Relaxed structures: P63mc GaN(11-20) on F-43m BeSe(110)

2 cells of GaN(11-20) on 3 of BeSe(110), with [0001] along [001]; the film is strained by −0.5% and −0.8% in the plane and +0.5% along its normal. The learned potential PET-MAD placed the film on the substrate, for up to three pairs of terminations. DFT then relaxed up to 6 Å on each side of the interface, with the rest of the substrate held and the rest of the film rigid, and the same atoms of each slab alone.

The interface (30 Be, 48 Ga, 48 N and 30 Se atoms), relaxed in r2SCAN+rVV10:
156
Lattice="0 5.1555 0 -10.9365 0 0 0 0 50.4" pbc="T T F"
Se -10.934 1.208 7.227
Se -7.289 1.208 7.227
Se -3.643 1.208 7.227
Be -9.112 2.209 7.775
Be -5.466 2.209 7.775
Be -1.821 2.209 7.775
Be -10.934 0.011 9.105
Be -7.288 0.011 9.105
Be -3.643 0.011 9.105
Se -9.112 3.871 9.167
Se -5.467 3.871 9.167
Se -1.821 3.871 9.167
Se -7.29 1.28 10.974
Se -3.645 1.28 10.974
Se 0.001 1.28 10.974
Be -9.112 2.573 10.996
Be -5.467 2.573 10.996
Be -1.821 2.573 10.996
Be -7.291 0 12.796
Be -3.646 0 12.796
Be 0 0 12.796
Se -9.114 3.867 12.796
Se -5.468 3.867 12.796
Se -1.823 3.867 12.796
Se -7.291 1.289 14.618
Se -3.646 1.289 14.618
Se 0 1.289 14.618
Be -9.114 2.578 14.618
Be -5.468 2.578 14.618
Be -1.823 2.578 14.618
Be -7.291 0 16.441
Be -3.646 0 16.441
Be 0 0 16.441
Se -9.114 3.867 16.441
Se -5.468 3.867 16.441
Se -1.823 3.867 16.441
Se -7.291 1.289 18.264
Se -3.646 1.289 18.264
Se 0 1.289 18.264
Be -9.114 2.578 18.264
Be -5.468 2.578 18.264
Be -1.823 2.578 18.264
Se -9.105 3.919 19.989
Be -7.273 0.013 20.086
Be -3.628 0.005 20.132
Be -0.028 0.004 20.104
Se -1.832 3.848 20.128
Se -5.457 3.883 20.073
Be -9.056 2.469 21.599
Be -5.515 2.472 21.757
Se -7.293 1.212 21.933
Se -10.873 1.35 21.903
Se -3.678 1.306 22.019
Be -1.775 2.651 22.044
Se -9.256 3.686 23.397
Se -1.599 4.41 23.585
Se -5.427 3.534 23.737
Be -10.568 0.198 23.943
Be -4.295 0.237 23.955
Be -7.42 3.298 24.38
N -4.3 0.578 25.549
N -9.906 0.659 25.503
Ga -9.777 2.574 25.604
Ga -4.301 2.467 25.738
Ga -2.505 4.925 25.767
N -7.942 3.215 25.879
Ga -8.199 5.107 25.932
N -2.643 3.108 26
N -10.682 3.168 27.211
Ga -10.741 5.108 27.218
Ga -5.2 5.078 27.165
N -7.053 0.606 27.267
N -1.584 0.555 27.284
Ga -1.591 2.482 27.323
N -5.25 3.153 27.309
Ga -7.024 2.541 27.38
N -9.782 0.579 28.815
N -4.321 0.566 28.809
Ga -9.785 2.532 28.841
Ga -4.275 2.521 28.861
N -7.965 3.165 28.933
Ga -7.951 5.099 28.91
Ga -2.486 5.067 28.878
N -2.454 3.139 28.957
Ga -5.194 5.096 30.44
N -7.031 0.581 30.469
N -1.568 0.569 30.469
Ga -7.024 2.525 30.49
Ga -1.555 2.509 30.499
N -10.663 3.151 30.456
N -5.199 3.151 30.464
Ga -10.679 5.097 30.451
N -9.774 0.574 32.063
N -4.306 0.574 32.063
Ga -9.769 2.52 32.062
Ga -4.301 2.52 32.062
N -7.936 3.151 32.062
N -2.468 3.151 32.062
Ga -7.942 5.098 32.063
Ga -2.474 5.098 32.063
N -7.04 0.574 33.663
N -1.571 0.574 33.663
Ga -7.035 2.52 33.662
Ga -1.566 2.52 33.662
N -10.67 3.151 33.662
N -5.202 3.151 33.662
Ga -10.676 5.098 33.663
Ga -5.208 5.098 33.663
N -9.774 0.574 35.263
N -4.306 0.574 35.263
Ga -9.769 2.52 35.262
Ga -4.301 2.52 35.262
N -7.936 3.151 35.262
N -2.468 3.151 35.262
Ga -7.942 5.098 35.263
Ga -2.474 5.098 35.263
N -7.04 0.574 36.863
N -1.571 0.574 36.863
Ga -7.035 2.52 36.862
Ga -1.566 2.52 36.862
N -10.67 3.151 36.862
N -5.202 3.151 36.862
Ga -10.676 5.098 36.863
Ga -5.208 5.098 36.863
N -9.774 0.574 38.463
N -4.306 0.574 38.463
Ga -9.769 2.52 38.462
Ga -4.301 2.52 38.462
N -7.936 3.151 38.462
N -2.468 3.151 38.462
Ga -7.942 5.098 38.463
Ga -2.474 5.098 38.463
Ga -7.027 2.513 40.037
Ga -1.558 2.513 40.037
Ga -10.683 5.091 40.038
Ga -5.215 5.091 40.038
N -7.049 0.565 40.064
N -1.58 0.565 40.064
N -10.662 3.144 40.065
N -5.193 3.144 40.065
N -9.775 0.577 41.658
N -4.307 0.577 41.658
Ga -9.749 2.518 41.698
Ga -4.281 2.518 41.698
N -7.935 3.154 41.658
N -2.466 3.154 41.658
Ga -7.961 5.096 41.697
Ga -2.493 5.096 41.697
Ga -6.846 2.39 43.034
Ga -1.378 2.39 43.034
Ga -10.863 4.969 43.033
Ga -5.395 4.969 43.033
N -7.062 0.585 43.264
N -1.594 0.585 43.264
N -10.649 3.164 43.264
N -5.181 3.164 43.264

The strained slab of P63mc GaN(11-20) alone (48 Ga and 48 N atoms), relaxed in r2SCAN+rVV10:
96
Lattice="0 5.1555 0 -10.9365 0 0 0 0 30.72" pbc="T T F"
N -9.59 1.057 6.565
N -4.122 1.057 6.565
N -7.72 3.635 6.564
N -2.252 3.635 6.564
Ga -7.92 0.287 6.779
Ga -2.452 0.287 6.779
Ga -9.39 2.865 6.779
Ga -3.922 2.865 6.779
Ga -10.492 0.412 8.126
Ga -5.023 0.412 8.126
Ga -6.819 2.99 8.126
Ga -1.351 2.99 8.126
N -6.837 1.049 8.167
N -1.369 1.049 8.167
N -10.473 3.627 8.166
N -5.005 3.627 8.166
Ga -7.748 0.407 9.783
Ga -2.28 0.407 9.783
N -9.582 1.039 9.764
N -4.114 1.039 9.764
Ga -9.562 2.984 9.783
Ga -4.094 2.984 9.783
N -7.729 3.617 9.764
N -2.261 3.617 9.764
Ga -10.476 0.411 11.36
Ga -5.008 0.411 11.36
N -6.838 1.045 11.365
N -1.37 1.045 11.365
Ga -6.835 2.989 11.359
Ga -1.367 2.989 11.359
N -10.473 3.622 11.364
N -5.005 3.622 11.364
Ga -7.743 0.411 12.957
Ga -2.275 0.411 12.957
N -9.574 1.044 12.957
N -4.106 1.044 12.957
Ga -9.569 2.99 12.957
Ga -4.101 2.99 12.957
N -7.737 3.62 12.957
N -2.268 3.62 12.957
Ga -10.477 0.411 14.557
Ga -5.009 0.411 14.557
N -6.84 1.044 14.557
N -1.372 1.044 14.557
Ga -6.835 2.99 14.557
Ga -1.367 2.99 14.557
N -10.471 3.62 14.557
N -5.003 3.62 14.557
Ga -7.743 0.411 16.157
Ga -2.275 0.411 16.157
N -9.574 1.044 16.157
N -4.106 1.044 16.157
Ga -9.569 2.99 16.157
Ga -4.101 2.99 16.157
N -7.737 3.62 16.157
N -2.268 3.62 16.157
Ga -10.477 0.411 17.758
Ga -5.009 0.411 17.758
N -6.84 1.044 17.758
N -1.372 1.044 17.758
Ga -6.835 2.99 17.757
Ga -1.367 2.99 17.757
N -10.471 3.62 17.756
N -5.003 3.62 17.756
Ga -7.743 0.411 19.358
Ga -2.275 0.411 19.358
N -9.574 1.044 19.357
N -4.106 1.044 19.357
Ga -9.569 2.99 19.357
Ga -4.101 2.99 19.357
N -7.737 3.62 19.357
N -2.268 3.62 19.357
Ga -10.483 0.404 20.932
Ga -5.015 0.404 20.932
Ga -6.827 2.982 20.932
Ga -1.359 2.982 20.932
N -6.849 1.034 20.959
N -1.381 1.034 20.959
N -10.462 3.613 20.959
N -4.994 3.613 20.959
Ga -7.761 0.409 22.592
Ga -2.293 0.409 22.592
N -9.576 1.046 22.553
N -4.107 1.046 22.553
Ga -9.55 2.987 22.593
Ga -4.082 2.987 22.593
N -7.735 3.623 22.553
N -2.267 3.623 22.553
Ga -10.664 0.283 23.928
Ga -5.196 0.283 23.928
Ga -6.647 2.86 23.929
Ga -1.179 2.86 23.929
N -6.862 1.055 24.158
N -1.394 1.055 24.158
N -10.45 3.633 24.159
N -4.981 3.633 24.159
